Relaxed structures from a DFT study of the Si vacancy at the Si core of the basal 90° Shockley partial in SiC (P63mc)

They can include metastable forms and reference structures, such as a clean host or a free molecule. Learned potentials proposed many of the starting structures, and made any amorphous part.

The defect in the dipole's cell (C448Si447, charge -1, net moment 1 μB), relaxed in r2SCAN:
895
Lattice="19.5304 -20.1947 -1.4829 17.7455 20.1947 1.5496 0 0 12.3107" pbc="T T T"
C 7.01 -2.977 -0.085
Si 5.33 -2.253 -0.102
C 19.084 -17.972 -0.025
Si 20.885 -17.348 -0.029
C 20.973 -15.454 -0.007
C 15.668 -15.433 -0.004
Si 17.444 -14.808 -0.001
Si 22.768 -14.829 -0.002
C 17.492 -12.912 0.017
C 22.81 -12.924 0.023
Si 15.728 -12.282 0.02
Si 21.037 -12.288 0.022
Si 26.387 -12.318 0.045
C 10.43 -10.413 0.025
C 15.735 -10.399 0.036
C 21.052 -10.392 0.04
Si 13.962 -9.779 0.035
Si 19.273 -9.759 0.041
Si 24.619 -9.749 0.048
C 8.65 -7.948 0.005
C 29.975 -7.838 0.049
Si 10.423 -7.356 0.038
C 31.809 -5.32 0.032
Si 6.934 -4.851 -0.033
Si 28.178 -4.587 0.036
C 33.716 -2.808 0.003
C 28.164 -2.628 0.006
Si 31.938 -2.152 -0.003
C 26.398 -10.402 0.05
C 13.945 -7.899 0.052
C 19.256 -7.861 0.059
C 24.617 -7.834 0.061
Si 15.701 -7.257 0.06
Si 21.029 -7.226 0.063
Si 26.4 -7.18 0.064
C 10.415 -5.505 0.061
C 15.652 -5.373 0.083
C 20.981 -5.334 0.082
C 26.385 -5.262 0.076
Si 12.143 -4.818 0.083
Si 17.402 -4.725 0.086
Si 22.755 -4.683 0.089
C 12.088 -2.932 0.13
C 17.29 -2.832 0.107
C 22.651 -2.787 0.12
Si 15.493 -2.218 0.12
Si 20.821 -2.179 0.112
Si 26.231 -2.068 0.116
C 15.269 -0.333 0.147
C 20.611 -0.296 0.135
C 25.737 -0.291 0.068
Si 18.798 0.325 0.125
Si 10.324 -2.407 0.156
Si 13.439 0.278 0.194
Si 24.06 0.397 0.153
C 9.901 -0.574 0.452
C 8.31 -0.558 1.1
C 4.432 -2.873 1.449
Si 7.891 -2.391 1.441
C 2.922 -0.318 1.417
C 29.363 -0.185 1.423
Si 4.752 0.292 1.368
C 4.931 2.182 1.431
Si 6.773 2.766 1.438
Si 18.22 -17.337 1.515
C 23.65 -15.474 1.532
C 18.315 -15.445 1.533
Si 14.805 -14.794 1.538
Si 20.098 -14.815 1.535
Si 7.768 -7.349 1.537
C 7.78 -5.492 1.52
C 30.976 -2.755 1.539
Si 2.706 -2.213 1.454
Si 34.651 -2.185 1.536
Si 29.167 -2.075 1.525
C 34.848 -0.292 1.509
Si 36.657 0.332 1.512
Si 31.266 0.392 1.492
C 31.529 2.268 1.526
Si 33.315 2.872 1.532
Si 28.098 2.972 1.527
C 6.816 4.673 1.494
C 28.18 4.856 1.549
Si 29.931 5.44 1.548
Si 10.431 10.431 1.542
C 15.799 12.309 1.532
C 21.099 12.286 1.534
Si 17.582 12.933 1.529
Si 22.872 12.889 1.535
Si 12.24 12.971 1.53
C 17.64 14.826 1.509
C 22.907 14.767 1.512
Si 14.09 15.487 1.508
Si 19.43 15.454 1.503
C 19.546 17.351 1.473
Si 17.799 17.996 1.477
C 14.847 -12.904 1.555
C 20.146 -12.915 1.557
C 25.485 -12.949 1.576
Si 13.085 -12.274 1.555
Si 18.377 -12.285 1.558
Si 23.709 -12.297 1.567
C 13.088 -10.405 1.57
C 18.388 -10.394 1.576
C 23.725 -10.392 1.582
Si 11.313 -9.806 1.567
Si 16.613 -9.765 1.577
Si 21.944 -9.753 1.582
Si 27.291 -9.753 1.592
C 11.305 -7.942 1.577
C 16.593 -7.874 1.595
C 21.935 -7.847 1.598
C 27.298 -7.829 1.598
Si 13.057 -7.297 1.592
Si 18.358 -7.24 1.6
Si 23.716 -7.203 1.603
Si 29.082 -7.185 1.586
C 13.024 -5.422 1.618
C 18.305 -5.352 1.62
C 23.684 -5.301 1.621
C 29.097 -5.264 1.572
Si 9.544 -4.916 1.601
Si 14.759 -4.751 1.626
Si 20.066 -4.709 1.624
Si 30.914 -4.662 1.566
Si 25.47 -4.628 1.634
C 19.952 -2.817 1.644
Si 18.143 -2.2 1.647
C 10.513 2.084 1.647
C 15.95 2.202 1.645
C 21.272 2.235 1.636
C 26.416 2.408 1.575
Si 12.309 2.767 1.645
Si 17.715 2.837 1.633
Si 23.016 2.884 1.623
C 12.24 4.669 1.602
C 17.621 4.726 1.605
C 22.93 4.769 1.602
Si 8.625 5.283 1.56
Si 14.025 5.329 1.6
Si 19.388 5.366 1.6
Si 24.68 5.427 1.591
C 8.635 7.214 1.554
C 13.994 7.236 1.576
C 19.342 7.26 1.579
C 24.646 7.305 1.577
C 29.954 7.318 1.565
Si 12.206 7.86 1.568
Si 17.562 7.879 1.575
Si 22.875 7.895 1.576
Si 28.179 7.918 1.566
C 12.208 9.772 1.55
C 17.551 9.771 1.556
C 22.857 9.77 1.56
Si 15.777 10.407 1.551
Si 21.091 10.398 1.554
Si 26.399 10.381 1.565
C 9.559 -3.086 1.666
C 14.659 -2.858 1.656
C 25.41 -2.718 1.685
Si 12.874 -2.26 1.678
Si 23.545 -2.138 1.661
C 17.941 -0.315 1.662
C 23.309 -0.261 1.711
Si 16.124 0.309 1.676
Si 21.479 0.349 1.678
C 12.585 -0.377 1.76
Si 10.71 0.185 1.891
Si 7.49 0.206 2.748
C 5.615 -0.359 2.878
C 19.086 -17.972 3.049
Si 20.886 -17.347 3.047
Si 6.934 -4.851 3.045
C 7.01 -2.977 2.993
Si 5.33 -2.253 2.975
C 32.174 -0.265 3.005
Si 2.059 0.32 2.964
Si 33.987 0.346 3.038
Si 28.509 0.477 2.972
C 7.683 2.104 2.967
C 2.229 2.212 2.986
Si 4.046 2.824 2.979
Si 5.925 5.329 3.034
C 14.97 14.842 3.05
C 20.286 14.81 3.046
Si 22.068 15.424 3.042
Si 16.771 15.467 3.044
C 16.882 17.365 3.021
C 20.974 -15.453 3.07
C 15.675 -15.429 3.072
Si 17.448 -14.805 3.074
Si 22.768 -14.829 3.075
C 17.494 -12.91 3.094
C 22.811 -12.924 3.1
Si 15.73 -12.279 3.094
Si 21.038 -12.287 3.099
Si 26.387 -12.318 3.123
C 10.43 -10.412 3.103
C 15.736 -10.397 3.111
C 21.053 -10.39 3.117
C 26.399 -10.402 3.128
Si 13.963 -9.779 3.112
Si 19.273 -9.759 3.118
Si 24.62 -9.749 3.125
C 8.65 -7.947 3.082
C 13.945 -7.898 3.129
C 19.256 -7.861 3.136
C 24.619 -7.834 3.138
C 29.974 -7.836 3.13
Si 10.423 -7.355 3.115
Si 15.701 -7.258 3.137
Si 21.03 -7.226 3.14
Si 26.404 -7.183 3.14
C 10.415 -5.505 3.139
C 31.808 -5.32 3.108
Si 28.205 -4.615 3.12
C 33.719 -2.81 3.079
C 28.234 -2.698 3.098
Si 31.942 -2.152 3.07
C 34.177 2.235 3.061
C 28.909 2.332 3.078
Si 9.545 2.69 3.138
Si 25.631 2.933 3.112
Si 30.686 2.904 3.069
C 9.527 4.623 3.117
C 14.94 4.708 3.144
C 20.284 4.741 3.142
C 25.557 4.827 3.135
C 30.78 4.791 3.087
Si 11.322 5.293 3.131
Si 16.716 5.352 3.139
Si 22.043 5.383 3.136
Si 27.303 5.46 3.09
C 11.311 7.215 3.109
C 16.674 7.251 3.117
C 21.999 7.271 3.117
C 27.298 7.329 3.104
Si 9.53 7.861 3.094
Si 14.887 7.871 3.112
Si 20.225 7.884 3.114
Si 25.523 7.912 3.111
C 9.537 9.781 3.082
C 14.883 9.77 3.093
C 20.208 9.77 3.096
C 25.513 9.777 3.105
Si 13.105 10.413 3.087
Si 18.439 10.404 3.091
Si 23.74 10.388 3.097
C 13.126 12.325 3.071
C 18.457 12.301 3.071
C 23.74 12.263 3.079
Si 14.917 12.945 3.068
Si 20.233 12.92 3.068
C 15.652 -5.373 3.16
C 20.982 -5.334 3.158
C 26.4 -5.27 3.154
Si 12.143 -4.818 3.161
Si 17.401 -4.726 3.163
Si 22.755 -4.682 3.162
C 12.088 -2.932 3.208
C 17.289 -2.833 3.184
C 22.65 -2.79 3.183
Si 10.323 -2.407 3.233
Si 15.493 -2.219 3.196
Si 20.824 -2.184 3.182
Si 26.4 -2.049 3.204
C 15.268 -0.333 3.224
C 20.619 -0.301 3.197
Si 18.803 0.325 3.195
Si 24.275 0.434 3.18
C 13.252 2.169 3.196
C 18.624 2.216 3.174
C 23.905 2.279 3.167
Si 15.029 2.816 3.178
Si 20.38 2.854 3.166
Si 13.438 0.278 3.272
C 26.522 -0.19 3.385
C 9.9 -0.573 3.529
C 8.309 -0.558 4.178
C 29.55 -0.208 4.446
Si 4.751 0.292 4.445
C 4.432 -2.873 4.526
Si 7.89 -2.391 4.519
Si 2.706 -2.213 4.531
C 2.921 -0.317 4.494
Si 31.346 0.38 4.535
C 4.931 2.183 4.509
Si 6.773 2.766 4.516
C 19.546 17.351 4.55
C 17.99 19.891 4.529
Si 18.227 -17.335 4.591
C 23.65 -15.473 4.61
C 18.318 -15.442 4.61
Si 14.827 -14.773 4.616
Si 20.1 -14.813 4.612
C 14.856 -12.89 4.633
C 20.147 -12.914 4.634
Si 13.089 -12.271 4.633
Si 18.378 -12.283 4.635
Si 23.709 -12.297 4.645
C 13.089 -10.403 4.648
Si 11.314 -9.805 4.644
Si 7.768 -7.348 4.615
C 7.78 -5.491 4.598
C 31.001 -2.769 4.629
Si 34.654 -2.186 4.612
Si 29.212 -2.071 4.609
C 34.853 -0.292 4.577
Si 36.661 0.332 4.585
C 31.554 2.268 4.594
Si 33.329 2.875 4.6
Si 28.147 3.024 4.636
C 6.816 4.673 4.571
C 28.173 4.875 4.634
Si 8.625 5.283 4.638
Si 29.938 5.449 4.629
C 8.635 7.214 4.632
C 29.952 7.322 4.643
Si 12.206 7.86 4.646
Si 28.178 7.922 4.643
C 12.208 9.772 4.628
C 17.551 9.772 4.633
C 22.857 9.771 4.638
Si 10.43 10.432 4.621
Si 15.777 10.407 4.628
Si 21.09 10.399 4.632
Si 26.398 10.383 4.642
C 15.799 12.309 4.609
C 21.099 12.287 4.611
Si 17.582 12.933 4.606
Si 22.872 12.889 4.612
Si 12.24 12.971 4.607
C 17.64 14.826 4.586
C 22.907 14.767 4.589
Si 14.09 15.486 4.586
Si 19.43 15.454 4.58
Si 17.799 17.996 4.553
C 25.485 -12.949 4.654
C 18.389 -10.393 4.653
C 23.725 -10.392 4.66
Si 16.614 -9.765 4.654
Si 21.944 -9.753 4.66
Si 27.291 -9.752 4.671
C 11.305 -7.941 4.655
C 16.593 -7.874 4.673
C 21.934 -7.848 4.676
C 27.299 -7.828 4.677
Si 13.057 -7.297 4.67
Si 18.358 -7.24 4.677
Si 23.715 -7.204 4.679
Si 29.084 -7.184 4.673
C 13.024 -5.422 4.696
C 18.305 -5.353 4.697
C 23.682 -5.304 4.693
C 29.102 -5.262 4.667
Si 9.544 -4.916 4.679
Si 14.759 -4.751 4.703
Si 20.067 -4.709 4.699
Si 30.924 -4.668 4.651
Si 25.467 -4.631 4.69
C 9.559 -3.085 4.744
C 14.659 -2.858 4.733
C 19.952 -2.817 4.716
C 25.401 -2.722 4.707
Si 18.144 -2.2 4.721
Si 23.549 -2.144 4.708
C 17.943 -0.315 4.732
C 23.367 -0.259 4.713
Si 21.503 0.348 4.71
C 10.513 2.084 4.725
C 15.95 2.201 4.72
C 21.278 2.233 4.704
C 26.424 2.389 4.737
Si 12.309 2.767 4.722
Si 17.716 2.837 4.707
Si 23.02 2.878 4.702
C 12.24 4.669 4.679
C 17.621 4.726 4.681
C 22.931 4.764 4.677
Si 14.025 5.329 4.677
Si 19.388 5.365 4.675
Si 24.676 5.43 4.661
C 13.994 7.236 4.654
C 19.342 7.26 4.655
C 24.645 7.306 4.653
Si 17.562 7.879 4.652
Si 22.874 7.896 4.652
Si 12.874 -2.26 4.756
C 12.585 -0.377 4.838
Si 16.125 0.309 4.751
Si 10.71 0.185 4.968
Si 26.707 0.564 5.063
Si 7.49 0.206 5.826
C 5.614 -0.359 5.956
Si 2.058 0.321 6.042
Si 28.85 0.571 5.992
C 7.682 2.104 6.045
C 19.089 -17.97 6.129
Si 20.887 -17.347 6.125
C 20.975 -15.452 6.148
Si 6.934 -4.85 6.122
C 7.009 -2.977 6.071
Si 5.329 -2.253 6.053
C 32.213 -0.265 6.079
Si 34.01 0.347 6.114
C 2.229 2.212 6.064
C 34.187 2.238 6.136
Si 4.046 2.824 6.056
Si 30.765 2.955 6.146
Si 5.925 5.33 6.112
C 13.126 12.325 6.149
C 18.456 12.301 6.148
Si 14.918 12.944 6.145
Si 20.233 12.92 6.146
C 14.971 14.84 6.127
C 20.286 14.81 6.124
Si 22.067 15.424 6.119
Si 16.772 15.466 6.121
C 16.884 17.364 6.097
C 15.685 -15.423 6.151
Si 17.455 -14.801 6.153
Si 22.769 -14.829 6.153
C 17.497 -12.907 6.172
C 22.811 -12.923 6.178
Si 15.734 -12.274 6.174
Si 21.038 -12.287 6.177
Si 26.387 -12.318 6.201
C 10.429 -10.409 6.181
C 15.737 -10.394 6.191
C 21.052 -10.391 6.194
C 26.398 -10.402 6.206
Si 13.963 -9.777 6.19
Si 19.273 -9.758 6.196
Si 24.619 -9.749 6.203
C 8.649 -7.946 6.16
C 13.945 -7.898 6.207
C 19.256 -7.861 6.213
C 24.618 -7.833 6.216
C 29.976 -7.838 6.211
Si 10.423 -7.355 6.193
Si 15.701 -7.257 6.215
Si 21.029 -7.226 6.217
Si 26.402 -7.178 6.216
C 10.415 -5.505 6.217
C 15.652 -5.373 6.237
C 20.981 -5.333 6.234
C 26.388 -5.258 6.228
C 31.814 -5.325 6.19
Si 12.143 -4.818 6.239
Si 17.402 -4.725 6.24
Si 22.755 -4.683 6.234
Si 28.184 -4.583 6.198
C 22.653 -2.785 6.247
C 33.731 -2.814 6.16
C 28.176 -2.616 6.175
Si 31.961 -2.153 6.15
C 18.621 2.216 6.246
C 29.024 2.423 6.153
Si 9.546 2.69 6.216
Si 20.376 2.851 6.239
Si 25.57 2.985 6.248
C 9.527 4.623 6.195
C 14.94 4.708 6.221
C 20.283 4.739 6.216
C 25.543 4.846 6.214
C 30.813 4.828 6.164
Si 11.322 5.293 6.209
Si 16.716 5.352 6.215
Si 22.039 5.383 6.21
Si 27.297 5.473 6.177
C 11.311 7.215 6.187
C 16.674 7.251 6.194
C 21.998 7.272 6.193
C 27.294 7.335 6.183
Si 9.53 7.861 6.172
Si 14.887 7.87 6.189
Si 20.223 7.885 6.191
Si 25.519 7.917 6.188
C 9.538 9.781 6.161
C 14.883 9.77 6.17
C 20.208 9.77 6.173
C 25.512 9.78 6.182
Si 13.105 10.413 6.164
Si 18.439 10.404 6.168
Si 23.739 10.39 6.174
C 23.739 12.264 6.156
C 12.088 -2.932 6.285
C 17.29 -2.833 6.259
Si 10.324 -2.407 6.311
Si 15.493 -2.218 6.273
Si 20.824 -2.181 6.251
Si 26.237 -2.075 6.278
C 15.268 -0.333 6.299
C 20.631 -0.297 6.252
Si 13.438 0.278 6.348
Si 18.806 0.325 6.259
Si 24.083 0.374 6.326
C 13.252 2.169 6.273
C 23.872 2.264 6.259
Si 15.029 2.816 6.254
C 25.847 -0.234 6.47
C 9.9 -0.573 6.607
C 8.31 -0.558 7.255
C 29.636 -0.198 7.53
Si 4.75 0.292 7.524
C 4.431 -2.873 7.604
Si 7.891 -2.39 7.596
Si 2.705 -2.213 7.609
C 2.919 -0.317 7.573
Si 31.408 0.385 7.62
C 4.93 2.183 7.587
Si 6.773 2.766 7.594
C 6.816 4.673 7.649
C 19.546 17.351 7.628
Si 17.8 17.996 7.631
C 17.99 19.892 7.607
Si 18.23 -17.334 7.673
C 23.65 -15.473 7.688
C 18.321 -15.442 7.689
Si 14.826 -14.776 7.692
Si 20.102 -14.813 7.691
C 14.855 -12.892 7.71
C 20.148 -12.914 7.712
C 25.485 -12.949 7.732
Si 13.089 -12.27 7.712
Si 18.379 -12.283 7.714
Si 23.709 -12.297 7.722
C 13.089 -10.402 7.726
C 18.389 -10.393 7.731
C 23.725 -10.392 7.737
Si 11.313 -9.804 7.723
Si 16.614 -9.763 7.733
Si 21.942 -9.754 7.738
Si 27.291 -9.751 7.748
C 11.305 -7.941 7.732
Si 7.768 -7.348 7.693
Si 13.057 -7.296 7.748
Si 29.081 -7.177 7.746
C 7.78 -5.491 7.676
C 29.095 -5.246 7.737
Si 30.923 -4.665 7.726
C 30.998 -2.766 7.7
Si 34.659 -2.186 7.692
Si 29.209 -2.054 7.678
C 34.859 -0.291 7.662
Si 36.663 0.333 7.666
C 31.584 2.276 7.676
Si 33.35 2.882 7.683
Si 28.165 3.031 7.698
C 28.176 4.88 7.708
Si 8.625 5.283 7.715
Si 24.662 5.442 7.745
Si 29.944 5.455 7.705
C 8.635 7.214 7.71
C 13.994 7.236 7.731
C 19.341 7.26 7.732
C 24.641 7.313 7.73
C 29.953 7.326 7.721
Si 12.206 7.86 7.724
Si 17.562 7.879 7.729
Si 22.869 7.9 7.729
Si 28.178 7.926 7.722
C 12.208 9.772 7.706
C 17.551 9.771 7.711
C 22.856 9.773 7.715
Si 10.431 10.431 7.7
Si 15.777 10.406 7.706
Si 21.089 10.4 7.709
Si 26.398 10.385 7.72
C 15.799 12.309 7.687
C 21.098 12.288 7.689
Si 17.582 12.933 7.684
Si 22.871 12.89 7.69
Si 12.242 12.969 7.687
C 17.64 14.826 7.664
C 22.907 14.767 7.667
Si 14.095 15.483 7.665
Si 19.43 15.454 7.658
C 16.593 -7.873 7.751
C 21.931 -7.851 7.754
C 27.297 -7.825 7.753
Si 18.358 -7.24 7.755
Si 23.71 -7.208 7.757
C 13.025 -5.422 7.773
C 18.305 -5.351 7.774
C 23.671 -5.31 7.773
Si 9.544 -4.916 7.757
Si 14.76 -4.751 7.781
Si 20.066 -4.708 7.776
Si 25.452 -4.647 7.779
C 9.559 -3.085 7.821
C 14.661 -2.857 7.811
C 19.954 -2.814 7.79
C 25.359 -2.753 7.81
Si 12.876 -2.26 7.834
Si 18.145 -2.198 7.797
Si 23.502 -2.152 7.805
C 17.944 -0.313 7.803
C 23.228 -0.275 7.842
Si 16.126 0.309 7.825
Si 21.438 0.342 7.814
C 10.513 2.084 7.803
C 15.948 2.201 7.797
C 21.253 2.233 7.787
C 26.43 2.399 7.785
Si 12.31 2.767 7.8
Si 17.713 2.836 7.783
Si 22.991 2.882 7.785
C 12.24 4.669 7.757
C 17.62 4.726 7.757
C 22.921 4.768 7.755
Si 14.025 5.328 7.754
Si 19.386 5.365 7.752
C 12.587 -0.377 7.915
Si 10.711 0.185 8.046
Si 26.631 0.551 8.017
Si 7.49 0.206 8.903
C 5.614 -0.359 9.033
Si 28.819 0.551 9.012
C 7.009 -2.977 9.148
Si 5.329 -2.253 9.131
Si 2.056 0.321 9.122
C 7.683 2.104 9.123
C 2.228 2.212 9.143
Si 4.045 2.825 9.135
C 19.085 -17.971 9.212
Si 20.885 -17.347 9.206
C 20.974 -15.453 9.227
C 15.68 -15.426 9.228
Si 17.451 -14.803 9.231
Si 22.768 -14.829 9.232
C 17.496 -12.909 9.249
C 8.649 -7.947 9.238
Si 6.934 -4.85 9.2
C 33.728 -2.814 9.236
C 28.17 -2.609 9.244
Si 31.957 -2.152 9.229
C 32.22 -0.265 9.177
Si 34.014 0.349 9.203
C 34.194 2.239 9.221
C 29.003 2.399 9.216
Si 30.757 2.944 9.219
C 30.808 4.819 9.238
Si 5.925 5.33 9.19
Si 9.53 7.86 9.249
C 9.537 9.781 9.239
C 14.884 9.77 9.248
Si 13.106 10.412 9.243
Si 18.438 10.405 9.246
C 13.127 12.323 9.228
C 18.456 12.302 9.226
C 23.739 12.265 9.234
Si 14.919 12.943 9.224
Si 20.232 12.921 9.224
C 14.974 14.839 9.206
C 20.286 14.811 9.202
Si 22.067 15.424 9.197
Si 16.773 15.466 9.2
C 16.887 17.364 9.177
C 22.811 -12.924 9.256
Si 15.732 -12.277 9.252
Si 21.037 -12.288 9.255
Si 26.387 -12.318 9.278
C 10.429 -10.411 9.259
C 15.736 -10.395 9.268
C 21.052 -10.392 9.273
C 26.398 -10.401 9.283
Si 13.963 -9.778 9.269
Si 19.272 -9.759 9.274
Si 24.619 -9.749 9.28
C 13.945 -7.898 9.285
C 19.254 -7.862 9.292
C 24.617 -7.834 9.293
C 29.974 -7.834 9.285
Si 10.423 -7.355 9.271
Si 15.701 -7.257 9.293
Si 21.027 -7.228 9.295
Si 26.402 -7.182 9.295
C 10.415 -5.505 9.294
C 15.653 -5.372 9.315
C 20.975 -5.336 9.313
C 26.388 -5.266 9.307
C 31.812 -5.323 9.266
Si 12.143 -4.818 9.316
Si 17.403 -4.724 9.318
Si 22.746 -4.688 9.318
Si 28.18 -4.58 9.272
C 17.293 -2.831 9.338
C 22.631 -2.796 9.341
Si 20.809 -2.181 9.337
C 20.582 -0.3 9.348
Si 18.785 0.325 9.347
C 18.61 2.216 9.327
C 23.864 2.268 9.325
Si 9.546 2.69 9.293
Si 15.03 2.816 9.333
Si 20.363 2.854 9.321
Si 25.564 2.985 9.315
C 9.527 4.623 9.273
C 14.941 4.708 9.299
C 20.277 4.741 9.295
C 25.539 4.848 9.28
Si 11.322 5.293 9.286
Si 16.717 5.351 9.294
Si 22.032 5.388 9.29
Si 27.295 5.473 9.253
C 11.311 7.216 9.264
C 16.674 7.251 9.272
C 21.995 7.275 9.271
C 27.293 7.336 9.259
Si 14.888 7.87 9.267
Si 20.222 7.886 9.269
Si 25.518 7.92 9.266
C 20.207 9.771 9.251
C 25.511 9.782 9.259
Si 23.738 10.39 9.252
C 12.088 -2.932 9.363
Si 10.324 -2.407 9.389
Si 15.496 -2.217 9.351
Si 26.225 -2.071 9.353
C 15.273 -0.332 9.377
Si 13.441 0.278 9.426
Si 24.048 0.375 9.399
C 13.253 2.169 9.351
C 25.836 -0.219 9.483
C 9.901 -0.574 9.685
C 8.31 -0.558 10.333
C 29.581 -0.198 10.602
Si 4.751 0.292 10.601
C 4.432 -2.873 10.682
Si 7.891 -2.391 10.674
Si 2.706 -2.213 10.687
C 2.92 -0.317 10.65
Si 31.366 0.385 10.698
C 4.931 2.183 10.665
Si 6.773 2.766 10.671
C 6.816 4.673 10.727
C 17.64 14.826 10.743
C 22.907 14.767 10.745
Si 14.094 15.484 10.742
Si 19.43 15.454 10.736
C 19.546 17.352 10.707
Si 17.799 17.997 10.711
C 17.985 19.893 10.691
Si 18.218 -17.337 10.753
C 23.65 -15.474 10.766
C 18.314 -15.444 10.768
Si 14.817 -14.782 10.769
Si 20.098 -14.815 10.77
C 14.853 -12.896 10.787
C 20.146 -12.915 10.79
C 25.485 -12.949 10.809
Si 13.087 -12.274 10.79
Si 18.377 -12.285 10.793
Si 23.709 -12.297 10.8
C 13.088 -10.404 10.803
C 18.388 -10.394 10.81
C 23.725 -10.392 10.815
Si 11.313 -9.806 10.801
Si 16.613 -9.765 10.812
Si 21.942 -9.755 10.815
Si 27.291 -9.751 10.826
C 11.305 -7.942 10.81
C 16.593 -7.874 10.829
C 21.93 -7.852 10.831
C 27.297 -7.825 10.832
Si 7.768 -7.348 10.771
Si 13.057 -7.297 10.826
Si 18.357 -7.24 10.834
Si 23.709 -7.209 10.835
Si 29.08 -7.177 10.822
C 7.78 -5.491 10.754
C 29.093 -5.248 10.811
Si 9.544 -4.916 10.834
Si 30.919 -4.664 10.801
C 30.989 -2.766 10.774
Si 34.652 -2.185 10.772
Si 29.196 -2.056 10.754
C 34.843 -0.29 10.755
Si 36.655 0.333 10.752
C 31.57 2.272 10.752
C 26.412 2.413 10.841
Si 33.339 2.879 10.76
Si 28.15 3.023 10.769
C 12.24 4.669 10.835
C 17.62 4.726 10.838
C 22.918 4.772 10.829
C 28.173 4.874 10.78
Si 8.625 5.283 10.793
Si 14.026 5.329 10.832
Si 19.386 5.366 10.833
Si 24.663 5.443 10.822
Si 29.939 5.45 10.781
C 8.634 7.214 10.787
C 13.994 7.236 10.809
C 19.342 7.26 10.812
C 24.64 7.315 10.804
C 29.952 7.323 10.797
Si 12.206 7.86 10.801
Si 17.562 7.879 10.808
Si 22.87 7.9 10.807
Si 28.177 7.922 10.801
C 12.207 9.773 10.784
C 17.551 9.771 10.789
C 22.855 9.774 10.793
Si 10.43 10.433 10.776
Si 15.777 10.406 10.784
Si 21.089 10.4 10.787
Si 26.398 10.383 10.799
C 15.799 12.309 10.766
C 21.098 12.288 10.767
Si 17.583 12.933 10.762
Si 22.871 12.89 10.768
Si 12.241 12.97 10.764
C 13.025 -5.422 10.851
C 18.305 -5.352 10.854
C 23.669 -5.313 10.852
Si 14.76 -4.75 10.859
Si 20.066 -4.708 10.858
Si 25.45 -4.651 10.854
C 9.559 -3.086 10.899
C 14.661 -2.857 10.889
C 19.953 -2.815 10.88
C 25.355 -2.762 10.881
Si 12.876 -2.26 10.911
Si 18.144 -2.198 10.881
Si 23.502 -2.143 10.885
C 17.941 -0.313 10.895
C 23.204 -0.269 10.917
Si 16.124 0.309 10.91
Si 21.426 0.345 10.891
C 10.514 2.084 10.88
C 15.948 2.201 10.878
C 21.249 2.235 10.861
Si 12.31 2.767 10.877
Si 17.713 2.837 10.866
Si 22.99 2.887 10.86
C 12.587 -0.377 10.993
Si 10.711 0.185 11.123
Si 26.59 0.574 11.06
Si 7.49 0.206 11.981
C 5.615 -0.359 12.111
Si 28.72 0.553 12.089
Si 2.058 0.32 12.199
C 7.683 2.104 12.2
C 2.229 2.212 12.221
Si 4.046 2.824 12.212
C 32.146 -0.261 12.277
Si 33.975 0.348 12.292
C 34.173 2.236 12.303
C 28.986 2.388 12.283
Si 30.732 2.937 12.292
C 30.801 4.813 12.314
C 25.534 4.851 12.347
Si 5.925 5.33 12.267
Si 27.294 5.459 12.335
C 11.311 7.216 12.342
C 27.296 7.328 12.337
Si 9.53 7.86 12.327
Si 14.888 7.87 12.345
Si 20.224 7.885 12.348
Si 25.521 7.911 12.344
C 9.537 9.781 12.315
C 14.883 9.77 12.326
C 20.208 9.771 12.329
C 25.512 9.777 12.338
Si 13.106 10.413 12.32
Si 18.439 10.405 12.324
Si 23.739 10.388 12.33
C 13.127 12.325 12.305
C 18.456 12.301 12.304
C 23.74 12.263 12.312
Si 14.918 12.944 12.302
Si 20.233 12.921 12.302
C 14.971 14.841 12.284
C 20.286 14.81 12.28
Si 22.068 15.424 12.275
Si 16.772 15.467 12.278
C 16.883 17.365 12.255
C 13.252 2.169 12.429
C 18.619 2.217 12.409
C 23.86 2.277 12.39
Si 9.546 2.69 12.371
Si 15.029 2.816 12.412
Si 20.374 2.853 12.403
Si 25.582 2.969 12.411
C 9.528 4.623 12.35
C 14.941 4.708 12.378
C 20.282 4.741 12.377
Si 11.322 5.293 12.364
Si 16.716 5.352 12.372
Si 22.04 5.385 12.37
C 16.674 7.251 12.35
C 21.998 7.273 12.35
C 17.989 19.892 13.767
